Relaxed point defects in SrNb2O6 (Pbcn)

Each is one defect in a periodic cell, named by the atoms that it adds and removes. Nearby atoms may have rearranged, and its site needn't be the most stable one. Unless it was free, the lattice is the bulk crystal's, which may come from another functional.

One O vacancy (Nb32O95Sr16, charge +2), loosely relaxed in r2SCAN:
143
Lattice="0 -11.8508 0 0 -5.9254 10.5912 -15.4361 0 0" pbc="T T T"
O -6.137 -11.518 0.134
O -1.569 -8.567 0.147
O -6.157 -5.608 0.129
O -1.58 -2.651 0.146
O -9.133 -9.483 0.549
O -9.191 -3.498 0.492
O -14.04 -6.547 0.599
O -3.759 -9.722 0.674
O -3.974 -6.769 0.661
O -3.759 -3.817 0.674
O -3.953 -0.845 0.673
O -14.031 -0.544 0.683
Nb -10.271 -10.79 1.005
Nb -12.845 -7.817 1.007
Nb -10.337 -4.783 0.965
Nb -12.858 -1.868 1.045
Sr -0.061 -10.425 1.298
Sr -7.678 -7.509 1.287
Sr -0.034 -4.55 1.327
Sr -7.682 -1.577 1.326
Nb -5.127 -10.758 1.615
Nb -2.614 -7.794 1.609
Nb -5.13 -4.847 1.606
Nb -2.595 -1.876 1.616
O -11.491 -12.695 1.987
O -11.639 -9.719 1.977
O -11.507 -6.795 2.011
O -11.681 -3.812 1.976
O -1.396 -12.456 2.088
O -6.292 -9.471 2.093
O -1.451 -6.505 2.086
O -6.29 -3.552 2.079
O -9.304 -11.517 2.526
O -13.833 -8.704 2.537
O -9.253 -5.525 2.475
O -13.841 -2.613 2.555
O -6.138 -12.182 2.784
O -1.565 -9.215 2.781
O -6.149 -6.276 2.782
O -1.577 -3.311 2.8
O -9.137 -8.245 3.21
O -14.004 -5.356 3.207
O -9.146 -2.394 3.187
O -3.944 -11.021 3.314
O -3.753 -8.069 3.318
O -3.975 -5.105 3.313
O -3.749 -2.129 3.321
Nb -10.17 -6.833 3.62
Nb -10.317 -12.973 3.664
Nb -12.851 -4.068 3.694
Nb -12.425 -9.497 3.805
Sr -0.034 -7.333 3.938
Sr -0.089 -13.35 3.997
Sr -7.711 -10.273 3.975
Sr -7.654 -4.317 3.994
Nb -5.111 -12.941 4.258
Nb -2.577 -9.993 4.252
Nb -5.127 -7.041 4.258
Nb -2.611 -4.094 4.265
O -11.677 -13.991 4.631
O -11.555 -10.994 4.557
O -11.603 -7.999 4.646
O -11.441 -5.099 4.61
O -6.278 -14.225 4.739
O -1.364 -11.27 4.674
O -6.29 -8.327 4.74
O -1.444 -5.381 4.736
O -13.805 -9.264 5.125
O -9.371 -12.188 5.181
O -9.238 -6.22 5.18
O -13.857 -3.328 5.184
O -1.581 -14.523 5.447
O -6.142 -11.515 5.425
O -1.554 -8.573 5.431
O -6.139 -5.612 5.428
O -13.989 -12.413 5.719
O -9.207 -9.485 5.841
O -14.034 -6.532 5.833
O -9.148 -3.512 5.849
O -3.954 -12.697 5.963
O -3.731 -9.755 5.959
O -3.958 -6.791 5.962
O -3.76 -3.822 5.965
Nb -12.864 -13.701 6.307
Nb -10.308 -4.789 6.336
Nb -10.326 -10.786 6.369
Nb -12.9 -7.783 6.428
Sr -7.701 -13.415 6.607
Sr -0.022 -10.48 6.605
Sr -7.698 -7.515 6.621
Sr -0.036 -4.559 6.624
Nb -2.6 -13.735 6.914
Nb -5.117 -10.759 6.9
Nb -2.586 -7.809 6.908
Nb -5.13 -4.848 6.907
O -11.749 -9.721 7.242
O -11.683 -15.638 7.273
O -11.486 -12.676 7.265
O -11.509 -6.756 7.268
O -6.293 -15.402 7.364
O -1.422 -12.446 7.358
O -6.277 -9.467 7.378
O -1.429 -6.521 7.4
O -13.854 -14.446 7.805
O -9.313 -11.478 7.847
O -9.332 -5.573 7.824
O -13.927 -8.525 7.851
O -1.574 -15.154 8.089
O -6.148 -12.186 8.066
O -1.575 -9.242 8.08
O -6.148 -6.269 8.08
O -9.155 -14.227 8.491
O -14.022 -11.272 8.495
O -9.182 -8.315 8.471
O -14.003 -5.358 8.496
O -3.748 -13.984 8.618
O -3.968 -11.026 8.612
O -3.75 -8.056 8.614
O -3.971 -5.093 8.618
Nb -12.853 -15.91 8.964
Nb -10.317 -12.951 8.972
Nb -12.88 -9.977 8.982
Nb -10.318 -7.02 8.97
Sr -7.69 -16.211 9.248
Sr -0.032 -13.248 9.267
Sr -7.678 -10.263 9.264
Sr -0.052 -7.291 9.322
Nb -5.128 -12.945 9.541
Nb -2.614 -15.905 9.555
Nb -2.598 -9.998 9.555
Nb -5.114 -7.024 9.554
O -11.479 -16.922 9.919
O -11.699 -13.955 9.929
O -11.495 -10.993 9.903
O -11.718 -8.021 9.909
O -1.446 -17.19 10.047
O -6.282 -14.245 10.007
O -1.437 -11.288 10.029
O -6.28 -8.31 10.033
O -13.864 -15.167 10.46
O -9.337 -12.198 10.477
O -13.871 -9.224 10.48
O -9.294 -6.288 10.462

One O vacancy (Nb32O95Sr16, charge +1, atomic moments summing to 0.9 μB), loosely relaxed in r2SCAN:
143
Lattice="0 -11.8508 0 0 -5.9254 10.5912 -15.4361 0 0" pbc="T T T"
O -6.129 -11.516 0.13
O -1.568 -8.558 0.15
O -6.153 -5.601 0.125
O -1.582 -2.652 0.142
O -9.099 -9.488 0.526
O -9.165 -3.538 0.536
O -14.057 -6.571 0.597
O -3.757 -9.724 0.679
O -3.972 -6.773 0.668
O -3.759 -3.82 0.674
O -3.948 -0.851 0.672
O -14.027 -0.543 0.677
Nb -10.265 -10.776 0.992
Nb -12.84 -7.838 0.979
Nb -10.335 -4.815 1.011
Nb -12.851 -1.869 1.051
Sr -0.033 -10.42 1.301
Sr -7.699 -7.513 1.298
Sr -0.026 -4.558 1.326
Sr -7.7 -1.585 1.324
Nb -5.127 -10.762 1.619
Nb -2.608 -7.792 1.617
Nb -5.13 -4.847 1.609
Nb -2.59 -1.878 1.618
O -11.629 -9.691 1.863
O -11.493 -6.756 1.933
O -11.487 -12.685 1.984
O -11.689 -3.791 1.972
O -1.393 -12.457 2.087
O -6.286 -9.475 2.102
O -1.449 -6.505 2.105
O -6.292 -3.559 2.089
O -9.291 -11.516 2.511
O -13.823 -8.696 2.523
O -9.288 -5.578 2.498
O -13.855 -2.599 2.554
O -6.134 -12.195 2.778
O -1.564 -9.222 2.779
O -6.142 -6.288 2.776
O -1.575 -3.314 2.799
O -9.141 -8.299 3.203
O -14.004 -5.355 3.194
O -9.145 -2.384 3.199
O -3.941 -11.023 3.317
O -3.751 -8.073 3.325
O -3.971 -5.107 3.315
O -3.748 -2.132 3.32
Nb -10.275 -6.964 3.613
Nb -10.314 -12.952 3.666
Nb -12.854 -4.061 3.69
Nb -12.375 -9.432 3.77
Sr -0.079 -13.342 4.003
Sr -7.718 -10.283 3.98
Sr 0 -7.331 3.958
Sr -7.704 -4.357 3.977
Nb -5.119 -12.955 4.259
Nb -2.573 -9.994 4.256
Nb -5.13 -7.045 4.261
Nb -2.609 -4.094 4.266
O -11.495 -10.938 4.542
O -11.683 -13.974 4.617
O -11.467 -5.088 4.597
O -6.284 -14.242 4.731
O -1.356 -11.263 4.683
O -6.292 -8.33 4.745
O -1.444 -5.378 4.745
O -11.609 -7.949 4.841
O -9.357 -12.186 5.181
O -13.796 -9.122 5.163
O -9.288 -6.256 5.158
O -13.873 -3.312 5.171
O -1.587 -14.514 5.446
O -6.142 -11.523 5.421
O -1.561 -8.562 5.428
O -6.141 -5.608 5.421
O -13.982 -12.405 5.72
O -9.145 -3.544 5.848
O -9.183 -9.481 5.852
O -14.081 -6.457 5.876
O -3.958 -12.705 5.962
O -3.736 -9.759 5.961
O -3.961 -6.793 5.966
O -3.759 -3.826 5.965
Nb -12.857 -13.701 6.301
Nb -10.301 -4.841 6.314
Nb -10.34 -10.761 6.357
Nb -12.955 -7.732 6.453
Sr -7.717 -13.429 6.598
Sr -15.402 -10.45 6.588
Sr -7.727 -7.508 6.613
Sr -0.039 -4.535 6.634
Nb -2.597 -13.723 6.919
Nb -5.125 -10.762 6.902
Nb -2.585 -7.81 6.911
Nb -5.13 -4.851 6.903
O -11.69 -15.65 7.238
O -11.484 -12.674 7.25
O -11.733 -9.727 7.286
O -11.523 -6.72 7.315
O -6.286 -15.403 7.366
O -1.42 -12.431 7.352
O -6.284 -9.471 7.38
O -1.437 -6.518 7.412
O -13.858 -14.449 7.792
O -9.311 -11.486 7.827
O -9.3 -5.597 7.806
O -13.938 -8.54 7.888
O -1.578 -15.142 8.095
O -6.15 -12.197 8.062
O -1.578 -9.253 8.072
O -6.14 -6.279 8.073
O -9.15 -14.229 8.481
O -14.02 -11.278 8.505
O -9.182 -8.327 8.474
O -14.007 -5.358 8.498
O -3.748 -13.975 8.622
O -3.973 -11.024 8.613
O -3.75 -8.059 8.618
O -3.968 -5.086 8.619
Nb -12.833 -15.918 8.936
Nb -10.306 -12.943 8.962
Nb -12.869 -9.987 9.001
Nb -10.323 -7.026 8.966
Sr -7.696 -16.217 9.24
Sr -0.022 -13.247 9.257
Sr -7.706 -10.268 9.265
Sr -0.044 -7.288 9.333
Nb -5.135 -12.944 9.547
Nb -2.616 -15.9 9.562
Nb -2.597 -10.001 9.552
Nb -5.118 -7.029 9.556
O -11.46 -16.926 9.89
O -11.704 -13.959 9.887
O -11.494 -11.009 9.926
O -11.71 -8.031 9.925
O -6.283 -14.247 10.018
O -1.443 -11.295 10.034
O -6.281 -8.315 10.037
O -1.443 -17.18 10.053
O -13.863 -15.174 10.432
O -9.282 -6.29 10.446
O -9.317 -12.199 10.458
O -13.869 -9.229 10.498

One Sr vacancy (Nb32O96Sr15, charge -2), loosely relaxed in r2SCAN:
143
Lattice="0 -11.8508 0 0 -5.9254 10.5912 -15.4361 0 0" pbc="T T T"
O -1.709 -8.43 0.022
O -6.169 -11.508 0.133
O -6.169 -5.581 0.133
O -1.587 -2.628 0.124
O -9.136 -9.477 0.546
O -13.898 -0.588 0.526
O -14.005 -6.499 0.565
O -9.149 -3.549 0.551
O -3.768 -9.754 0.703
O -4.014 -6.773 0.709
O -3.768 -3.835 0.665
O -4.022 -0.851 0.679
Nb -10.299 -10.769 1.025
Nb -12.865 -7.816 1.036
Nb -10.303 -4.852 1.031
Nb -12.806 -1.877 1.034
Sr -7.718 -7.505 1.323
Sr -0.002 -4.538 1.323
Sr -7.718 -1.584 1.322
Nb -5.141 -10.772 1.621
Nb -2.572 -7.819 1.609
Nb -5.137 -4.854 1.615
Nb -2.631 -1.879 1.612
O -11.669 -9.752 1.943
O -11.424 -6.771 1.936
O -11.417 -12.7 1.967
O -11.669 -3.832 1.981
O -1.54 -12.44 2.121
O -6.302 -9.479 2.101
O -1.431 -6.502 2.079
O -6.29 -3.55 2.095
O -9.269 -11.508 2.512
O -9.268 -5.58 2.512
O -13.85 -2.625 2.522
O -13.729 -8.428 2.623
O -6.154 -12.206 2.791
O -1.61 -9.201 2.769
O -6.163 -6.263 2.795
O -1.593 -3.326 2.76
O -13.953 -11.31 3.196
O -9.148 -8.312 3.2
O -14.023 -5.345 3.205
O -9.136 -2.379 3.213
O -3.987 -11.021 3.342
O -3.797 -8.038 3.323
O -3.972 -5.088 3.332
O -3.778 -2.147 3.333
Nb -12.867 -9.998 3.637
Nb -10.299 -12.936 3.687
Nb -10.317 -7.021 3.667
Nb -12.859 -4.056 3.675
Sr -0.011 -13.151 3.878
Sr -0.018 -7.348 3.94
Sr -7.716 -10.276 3.982
Sr -7.714 -4.351 3.982
Nb -2.577 -9.986 4.228
Nb -5.123 -12.946 4.275
Nb -5.131 -7.021 4.273
Nb -2.587 -4.06 4.255
O -11.68 -13.957 4.62
O -11.442 -10.996 4.603
O -11.474 -5.073 4.614
O -11.651 -8.018 4.658
O -1.429 -5.354 4.74
O -6.29 -14.233 4.757
O -1.433 -11.267 4.765
O -6.304 -8.305 4.752
O -9.293 -6.251 5.15
O -9.274 -12.181 5.164
O -13.835 -9.26 5.189
O -13.847 -3.318 5.177
O -1.572 -14.459 5.394
O -6.144 -11.512 5.438
O -1.581 -8.55 5.421
O -6.141 -5.577 5.443
O -14.024 -12.442 5.841
O -9.149 -9.455 5.848
O -14.028 -6.525 5.83
O -9.156 -3.532 5.851
O -3.957 -12.696 5.972
O -3.757 -9.735 5.961
O -3.964 -6.771 5.981
O -3.748 -3.81 5.968
Nb -12.855 -13.72 6.326
Nb -10.321 -10.742 6.312
Nb -12.865 -7.806 6.329
Nb -10.322 -4.823 6.322
Sr -7.71 -13.41 6.625
Sr -0.004 -10.468 6.625
Sr -7.727 -7.485 6.612
Sr -0.001 -4.543 6.612
Nb -2.572 -13.734 6.908
Nb -5.117 -10.752 6.916
Nb -2.583 -7.799 6.912
Nb -5.119 -4.819 6.926
O -11.68 -15.656 7.277
O -11.475 -12.691 7.256
O -11.689 -9.73 7.269
O -11.482 -6.768 7.265
O -6.29 -15.382 7.39
O -1.41 -12.452 7.408
O -6.282 -9.46 7.387
O -1.414 -6.52 7.395
O -13.857 -14.472 7.816
O -9.295 -11.503 7.793
O -13.865 -8.533 7.842
O -9.294 -5.586 7.798
O -1.603 -15.186 8.049
O -6.145 -12.177 8.088
O -1.591 -9.245 8.062
O -6.164 -6.256 8.074
O -9.135 -14.23 8.484
O -14.008 -11.277 8.496
O -9.148 -8.307 8.48
O -14.007 -5.338 8.473
O -3.788 -13.949 8.579
O -3.963 -11.003 8.624
O -3.758 -8.035 8.618
O -3.997 -5.074 8.634
Nb -12.863 -15.907 9.011
Nb -10.306 -12.944 8.965
Nb -12.852 -9.983 8.983
Nb -10.314 -7.018 8.962
Sr -7.722 -16.201 9.256
Sr -15.422 -13.273 9.297
Sr -7.724 -10.277 9.256
Sr -15.428 -7.226 9.359
Nb -2.571 -15.928 9.6
Nb -5.119 -12.949 9.571
Nb -2.58 -9.984 9.563
Nb -5.137 -7.012 9.55
O -11.451 -16.943 9.895
O -11.643 -13.961 9.913
O -11.464 -11.011 9.905
O -11.661 -8.069 9.903
O -1.486 -17.239 10.04
O -6.29 -14.239 10.037
O -1.415 -11.273 10.032
O -6.302 -8.305 10.022
O -9.275 -12.189 10.443
O -9.285 -6.28 10.447
O -13.829 -15.126 10.471
O -13.845 -9.251 10.479

One Sr vacancy (Nb32O96Sr15, charge -1, atomic moments summing to 0.8 μB), loosely relaxed in r2SCAN:
143
Lattice="0 -11.8508 0 0 -5.9254 10.5912 -15.4361 0 0" pbc="T T T"
O -1.681 -8.448 0.027
O -6.167 -11.505 0.127
O -6.165 -5.583 0.133
O -1.589 -2.63 0.124
O -9.142 -9.474 0.549
O -13.898 -0.581 0.533
O -14.003 -6.499 0.569
O -9.149 -3.546 0.552
O -3.759 -9.751 0.702
O -4.011 -6.768 0.706
O -3.768 -3.831 0.665
O -4.022 -0.851 0.677
Nb -10.299 -10.769 1.033
Nb -12.856 -7.804 1.048
Nb -10.303 -4.846 1.032
Nb -12.806 -1.874 1.035
Sr -7.72 -7.505 1.323
Sr -0.001 -4.535 1.322
Sr -7.721 -1.583 1.323
Nb -5.143 -10.772 1.613
Nb -2.58 -7.805 1.584
Nb -5.136 -4.847 1.614
Nb -2.632 -1.878 1.61
O -11.677 -9.745 1.945
O -11.429 -6.767 1.941
O -11.419 -12.698 1.971
O -11.67 -3.828 1.982
O -1.542 -12.433 2.118
O -6.296 -9.476 2.099
O -1.431 -6.505 2.073
O -6.292 -3.549 2.096
O -9.271 -11.506 2.517
O -9.273 -5.583 2.512
O -13.848 -2.629 2.521
O -13.752 -8.442 2.613
O -6.15 -12.201 2.787
O -1.626 -9.191 2.785
O -6.152 -6.27 2.792
O -1.592 -3.32 2.762
O -13.955 -11.316 3.202
O -9.147 -8.311 3.203
O -14.019 -5.347 3.205
O -9.137 -2.38 3.213
O -3.986 -11.019 3.343
O -3.771 -8.052 3.321
O -3.968 -5.092 3.328
O -3.779 -2.146 3.332
Nb -12.865 -10.002 3.64
Nb -10.299 -12.938 3.687
Nb -10.314 -7.02 3.672
Nb -12.857 -4.057 3.676
Sr -0.008 -13.167 3.873
Sr -7.716 -10.274 3.983
Sr -0.014 -7.331 3.951
Sr -7.718 -4.352 3.979
Nb -5.128 -12.953 4.273
Nb -2.605 -10 4.262
Nb -5.123 -7.017 4.273
Nb -2.588 -4.059 4.254
O -11.679 -13.96 4.622
O -11.449 -10.996 4.609
O -11.471 -5.078 4.613
O -11.658 -8.02 4.65
O -1.431 -5.352 4.74
O -6.294 -14.237 4.755
O -1.437 -11.277 4.765
O -6.288 -8.307 4.751
O -9.28 -12.18 5.165
O -13.838 -9.253 5.182
O -9.289 -6.254 5.153
O -13.845 -3.318 5.178
O -1.572 -14.461 5.399
O -6.145 -11.514 5.437
O -1.585 -8.554 5.42
O -6.137 -5.582 5.434
O -14.025 -12.441 5.836
O -14.025 -6.519 5.838
O -9.15 -9.456 5.85
O -9.157 -3.534 5.85
O -3.959 -12.697 5.97
O -3.759 -9.738 5.97
O -3.958 -6.769 5.978
O -3.748 -3.807 5.968
Nb -12.853 -13.717 6.319
Nb -10.324 -10.74 6.314
Nb -12.863 -7.803 6.331
Nb -10.317 -4.829 6.319
Sr -7.719 -13.415 6.622
Sr -15.427 -10.463 6.63
Sr -7.724 -7.49 6.613
Sr -0.003 -4.542 6.611
Nb -2.577 -13.735 6.905
Nb -5.128 -10.76 6.921
Nb -2.58 -7.795 6.918
Nb -5.118 -4.82 6.922
O -11.679 -15.654 7.273
O -11.479 -12.688 7.258
O -11.689 -9.726 7.27
O -11.483 -6.765 7.267
O -6.29 -15.385 7.387
O -1.414 -12.446 7.396
O -6.285 -9.462 7.389
O -1.412 -6.517 7.402
O -13.851 -14.476 7.814
O -9.299 -11.504 7.797
O -13.866 -8.533 7.838
O -9.295 -5.588 7.798
O -1.6 -15.179 8.058
O -6.153 -12.182 8.085
O -1.593 -9.245 8.06
O -6.159 -6.257 8.071
O -9.146 -14.229 8.487
O -14.004 -11.275 8.497
O -9.146 -8.307 8.481
O -14 -5.34 8.477
O -3.781 -13.949 8.588
O -3.969 -11.008 8.626
O -3.76 -8.038 8.615
O -3.988 -5.074 8.625
Nb -12.84 -15.912 8.99
Nb -10.309 -12.937 8.964
Nb -12.85 -9.979 8.985
Nb -10.311 -7.021 8.964
Sr -7.727 -16.2 9.255
Sr -15.413 -13.259 9.285
Sr -7.727 -10.277 9.26
Sr -15.422 -7.236 9.362
Nb -2.575 -15.936 9.599
Nb -5.125 -12.948 9.565
Nb -2.583 -9.985 9.561
Nb -5.139 -7.017 9.55
O -11.452 -16.939 9.896
O -11.656 -13.965 9.914
O -11.466 -11.012 9.907
O -11.662 -8.066 9.905
O -1.485 -17.248 10.04
O -6.29 -14.239 10.034
O -1.42 -11.277 10.028
O -6.303 -8.307 10.024
O -9.282 -12.191 10.446
O -13.813 -15.109 10.454
O -13.846 -9.244 10.477
O -9.289 -6.274 10.45

One interstitial O atom (Nb32O97Sr16, charge -2), relaxed in r2SCAN:
145
Lattice="0 -11.8508 0 0 -5.9254 10.5912 -15.4361 0 0" pbc="T T T"
O -6.127 -11.515 0.116
O -1.597 -8.51 0.101
O -6.152 -5.559 0.099
O -1.57 -2.599 0.1
O -9.175 -3.561 0.518
O -9.15 -9.475 0.57
O -14.039 -6.521 0.571
O -14.01 -0.546 0.593
O -3.761 -9.738 0.669
O -3.998 -6.767 0.668
O -3.74 -3.812 0.657
O -3.956 -0.852 0.669
Nb -12.811 -7.774 1.009
Nb -10.319 -10.768 1.065
Nb -10.33 -4.842 1.07
Nb -12.849 -1.849 1.06
Sr -7.735 -7.511 1.321
Sr -15.416 -4.518 1.306
Sr -7.762 -1.585 1.292
Sr -15.359 -10.435 1.388
Nb -5.134 -10.764 1.622
Nb -2.609 -7.787 1.597
Nb -5.13 -4.825 1.588
Nb -2.572 -1.863 1.602
O -11.429 -12.704 1.943
O -11.421 -6.749 1.948
O -11.665 -9.739 1.988
O -11.64 -3.753 2.036
O -1.423 -12.42 2.093
O -6.308 -9.492 2.109
O -1.482 -6.464 2.053
O -6.276 -3.533 2.089
O -9.209 -11.567 2.452
O -13.81 -8.546 2.465
O -9.243 -5.596 2.517
O -13.856 -2.597 2.55
O -1.604 -9.217 2.745
O -6.12 -12.226 2.754
O -6.133 -6.265 2.759
O -1.576 -3.3 2.761
O -9.132 -8.319 3.207
O -13.982 -5.321 3.158
O -9.079 -2.373 3.207
O -13.995 -11.204 3.346
O -3.962 -10.991 3.323
O -3.773 -8.026 3.311
O -3.971 -5.059 3.312
O -3.739 -2.106 3.32
Nb -10.308 -12.952 3.685
Nb -10.28 -7.001 3.666
Nb -12.826 -4.042 3.693
Nb -12.82 -9.904 3.827
Sr -0.002 -7.219 3.906
Sr -15.427 -13.215 3.977
Sr -7.799 -10.297 4.004
Sr -7.721 -4.326 3.973
Nb -5.124 -12.942 4.261
O -11.258 -11.141 4.28
Nb -2.586 -9.954 4.263
Nb -5.141 -7.01 4.261
Nb -2.608 -4.03 4.256
O -11.763 -7.905 4.474
O -11.687 -14.019 4.612
O -11.459 -5.08 4.617
O -6.301 -8.303 4.732
O -6.268 -14.234 4.764
O -1.417 -11.227 4.754
O -1.451 -5.31 4.757
O -14.198 -8.935 4.961
O -9.299 -12.213 5.184
O -9.274 -6.254 5.159
O -13.886 -3.331 5.163
O -1.596 -14.437 5.411
O -6.132 -11.493 5.397
O -1.642 -8.465 5.37
O -6.139 -5.569 5.417
O -9.304 -9.475 5.843
O -14.03 -12.486 5.856
O -12.353 -9.925 5.863
O -14.05 -6.485 5.884
O -9.157 -3.549 5.856
O -3.961 -12.678 5.97
O -3.762 -9.726 5.968
O -3.978 -6.76 5.978
O -3.766 -3.798 5.966
Nb -10.519 -10.76 6.24
Nb -12.851 -13.763 6.328
Nb -12.893 -7.838 6.258
Nb -10.319 -4.845 6.33
Sr -7.756 -13.428 6.626
Sr -15.283 -10.43 6.577
Sr -7.748 -7.514 6.603
Sr -15.424 -4.545 6.641
Nb -2.581 -13.695 6.915
Nb -5.134 -10.755 6.898
Nb -2.584 -7.778 6.906
Nb -5.125 -4.833 6.916
O -11.503 -12.711 7.231
O -11.451 -6.831 7.215
O -11.698 -15.667 7.256
O -6.296 -15.41 7.409
O -1.415 -12.411 7.382
O -6.309 -9.477 7.373
O -1.428 -6.497 7.421
O -13.885 -14.501 7.803
O -9.304 -11.624 7.76
O -13.755 -8.592 7.823
O -9.297 -5.587 7.798
O -11.223 -9.856 7.92
O -6.137 -12.199 8.048
O -1.558 -9.239 8.025
O -1.592 -15.151 8.063
O -6.129 -6.292 8.059
O -9.149 -14.278 8.516
O -13.936 -11.275 8.483
O -9.059 -8.25 8.519
O -13.999 -5.342 8.522
O -3.761 -13.95 8.613
O -3.962 -10.998 8.606
O -3.744 -8.057 8.62
O -3.95 -5.081 8.616
Nb -10.261 -12.924 8.944
Nb -12.831 -15.897 8.999
Nb -10.325 -7.047 8.954
Nb -12.752 -10.017 9.052
Sr -7.806 -10.303 9.214
Sr -7.753 -16.227 9.283
Sr -15.398 -13.214 9.253
Sr -15.362 -7.32 9.256
Nb -5.143 -12.941 9.548
Nb -2.579 -9.967 9.523
Nb -2.573 -15.911 9.567
Nb -5.131 -7.035 9.556
O -11.472 -16.939 9.916
O -11.705 -13.986 9.858
O -6.298 -14.233 10.033
O -1.418 -11.25 10.016
O -6.278 -8.332 10.028
O -11.665 -8.033 9.971
O -1.395 -17.175 10.058
O -11.61 -11.162 10.191
O -13.876 -15.142 10.45
O -9.274 -12.185 10.446
O -9.3 -6.254 10.413
O -13.845 -9.183 10.507

One interstitial O atom (Nb32O97Sr16, charge -1, atomic moments summing to 0.9 μB), loosely relaxed in r2SCAN:
145
Lattice="0 -11.8508 0 0 -5.9254 10.5912 -15.4361 0 0" pbc="T T T"
O -6.135 -11.516 0.118
O -1.591 -8.529 0.114
O -6.148 -5.57 0.109
O -1.57 -2.606 0.111
O -9.164 -3.554 0.526
O -9.151 -9.467 0.558
O -14.021 -6.513 0.564
O -14.012 -0.556 0.576
O -3.759 -9.737 0.669
O -3.989 -6.77 0.67
O -3.742 -3.81 0.66
O -3.959 -0.848 0.668
Nb -12.816 -7.784 1.005
Nb -10.318 -10.752 1.056
Nb -10.318 -4.836 1.055
Nb -12.841 -1.838 1.063
Sr -7.724 -7.506 1.317
Sr -0.013 -4.538 1.329
Sr -7.74 -1.579 1.297
Sr -15.381 -10.441 1.366
Nb -5.134 -10.763 1.615
Nb -2.609 -7.796 1.603
Nb -5.126 -4.826 1.594
Nb -2.578 -1.862 1.604
O -11.437 -6.746 1.942
O -11.446 -12.687 1.952
O -11.672 -9.722 1.981
O -11.66 -3.771 2
O -1.422 -12.421 2.09
O -6.302 -9.483 2.098
O -1.469 -6.485 2.068
O -6.277 -3.535 2.086
O -9.229 -11.553 2.458
O -13.821 -8.559 2.466
O -9.263 -5.584 2.519
O -13.852 -2.598 2.543
O -6.129 -12.211 2.762
O -1.594 -9.223 2.757
O -6.137 -6.264 2.765
O -1.577 -3.294 2.771
O -9.143 -8.31 3.199
O -13.991 -5.332 3.175
O -9.101 -2.381 3.191
O -13.966 -11.223 3.296
O -3.963 -10.998 3.32
O -3.768 -8.038 3.315
O -3.969 -5.068 3.313
O -3.744 -2.109 3.318
Nb -10.303 -12.951 3.672
Nb -10.294 -7.001 3.661
Nb -12.834 -4.047 3.682
Nb -12.822 -9.915 3.788
Sr -0.002 -7.265 3.921
Sr 0 -13.223 3.973
Sr -7.765 -10.289 3.983
Sr -7.711 -4.33 3.969
Nb -5.123 -12.942 4.259
O -11.279 -11.095 4.308
Nb -2.589 -9.966 4.261
Nb -5.138 -7.015 4.259
Nb -2.605 -4.041 4.258
O -11.75 -7.953 4.512
O -11.681 -13.996 4.606
O -11.464 -5.079 4.613
O -1.418 -11.243 4.746
O -6.301 -8.305 4.73
O -1.443 -5.324 4.742
O -6.272 -14.234 4.755
O -14.124 -9.014 4.981
O -9.292 -12.222 5.174
O -9.291 -6.266 5.162
O -13.872 -3.323 5.161
O -1.587 -14.453 5.418
O -6.137 -11.5 5.407
O -1.617 -8.497 5.389
O -6.142 -5.578 5.42
O -14.016 -12.46 5.841
O -9.26 -9.481 5.832
O -9.147 -3.549 5.85
O -14.052 -6.501 5.874
O -3.961 -12.683 5.969
O -3.757 -9.728 5.967
O -3.974 -6.765 5.972
O -3.76 -3.803 5.967
O -12.302 -9.944 6.088
Nb -10.443 -10.785 6.233
Nb -12.85 -13.746 6.322
Nb -12.869 -7.807 6.281
Nb -10.314 -4.835 6.323
Sr -7.733 -13.426 6.624
Sr -15.341 -10.44 6.584
Sr -7.737 -7.512 6.606
Sr -15.434 -4.54 6.627
Nb -2.584 -13.702 6.912
Nb -5.129 -10.754 6.9
Nb -2.586 -7.784 6.904
Nb -5.125 -4.835 6.913
O -11.496 -12.693 7.232
O -11.466 -6.805 7.227
O -11.692 -15.657 7.251
O -6.291 -15.406 7.4
O -1.416 -12.417 7.381
O -6.301 -9.472 7.374
O -1.431 -6.497 7.406
O -13.875 -14.481 7.801
O -9.305 -11.578 7.769
O -13.759 -8.574 7.837
O -9.311 -5.586 7.806
O -11.244 -9.774 7.851
O -1.556 -9.232 8.042
O -1.585 -15.151 8.068
O -6.138 -12.193 8.058
O -6.135 -6.284 8.062
O -9.15 -14.259 8.503
O -14.002 -11.27 8.507
O -9.083 -8.261 8.521
O -13.998 -5.34 8.503
O -3.756 -13.958 8.613
O -3.96 -11 8.606
O -3.744 -8.055 8.617
O -3.955 -5.085 8.616
Nb -10.274 -12.923 8.944
Nb -12.833 -15.898 8.981
Nb -10.323 -7.036 8.968
Nb -12.849 -10.006 9.079
Sr -7.767 -10.296 9.227
Sr -7.741 -16.218 9.273
Sr -15.424 -13.233 9.263
Sr -15.397 -7.305 9.256
Nb -5.135 -12.944 9.55
Nb -2.582 -9.971 9.532
Nb -2.579 -15.913 9.564
Nb -5.127 -7.032 9.553
O -11.475 -16.929 9.918
O -11.698 -13.969 9.864
O -6.295 -14.234 10.029
O -1.425 -11.259 10.024
O -6.278 -8.327 10.026
O -11.688 -8.031 9.964
O -1.403 -17.182 10.051
O -11.562 -11.098 10.075
O -13.868 -15.145 10.443
O -9.284 -12.184 10.449
O -9.309 -6.26 10.43
O -13.874 -9.211 10.518
